Relaxed point defects in YCu3Al4O12 (Im-3)

Each is one defect in a periodic cell, named by the atoms that it adds and removes. Nearby atoms may have rearranged, and its site needn't be the most stable one. Unless it was free, the lattice is the bulk crystal's, which may come from another functional.

One O vacancy (Al16Cu12O47Y4, net moment 2 μB), relaxed in r2SCAN:
79
Lattice="7.1083 7.1083 0 0 -7.1083 7.1083 7.1083 0 -7.1083" pbc="T T T"
O 10.762 2.365 -5.734
O 10.686 4.815 -5.726
Al 9.112 1.818 -5.398
Al 12.477 5.37 -5.323
O 7.108 -1.02 -5.035
O 8.491 3.484 -4.821
O 12.877 3.588 -4.78
Cu 3.594 -0.019 -3.562
Cu 10.622 -0.019 -3.562
O 9.294 1.353 -3.614
O 11.866 1.421 -3.558
Cu 7.108 3.523 -3.558
O 9.426 5.685 -3.563
Cu 7.108 -3.551 -3.517
Cu 7.108 0.024 -3.462
Y 10.703 3.595 -3.533
O 11.942 5.676 -3.546
O 12.83 3.526 -2.281
O 8.511 3.557 -2.318
O 7.108 -1.295 -2.055
O 7.108 1.269 -2.087
Al 5.364 -1.794 -1.757
Al 8.853 -1.794 -1.757
Al 5.356 1.791 -1.777
Al 8.86 1.791 -1.777
Al 12.423 1.76 -1.789
Al 8.898 5.318 -1.801
O 10.648 2.319 -1.39
O 10.674 4.803 -1.393
O 2.176 -0.008 -1.254
O 12.041 -0.008 -1.254
O 4.949 -0.001 -1.244
O 9.268 -0.001 -1.244
Cu 7.108 -3.579 0.048
O 5.858 -2.203 0.037
O 8.359 -2.203 0.037
Cu 3.573 -0.008 -0.012
Y 7.108 -0.005 -0.009
Cu 10.644 -0.008 -0.012
O 5.876 2.179 0.023
O 8.34 2.179 0.023
Cu 3.604 3.584 -0.016
Cu 7.108 3.56 0.004
Cu 10.613 3.584 -0.016
O 5.864 4.95 -0.011
O 8.352 4.95 -0.011
O 5.888 -5.002 0.056
O 8.328 -5.002 0.056
O 2.182 0.034 1.234
O 4.954 0 1.233
O 9.262 0 1.233
O 12.035 0.034 1.234
O 3.455 -4.743 1.374
O 3.531 -2.294 1.382
Al 5.105 -5.29 1.71
Al 5.327 -1.792 1.787
Al 8.889 -1.792 1.787
Al 1.74 -1.738 1.785
Al 5.369 1.785 1.803
Al 8.847 1.785 1.803
O 7.108 -1.264 2.187
O 7.108 1.222 2.191
O 5.726 -3.624 2.287
O 1.34 -3.521 2.328
O 4.922 -5.756 3.494
O 4.79 -1.423 3.545
O 2.351 -5.688 3.551
Y 3.514 -3.514 3.575
O 2.275 -1.433 3.562
Cu 7.108 -0.018 3.559
O 1.386 -3.583 4.827
O 5.706 -3.552 4.79
O 7.108 -1.246 4.942
O 7.108 1.227 4.94
Al 1.794 -5.348 5.319
Al 5.319 -1.79 5.307
O 3.568 -4.789 5.719
O 3.542 -2.306 5.716
Y 7.108 -0.061 6.996
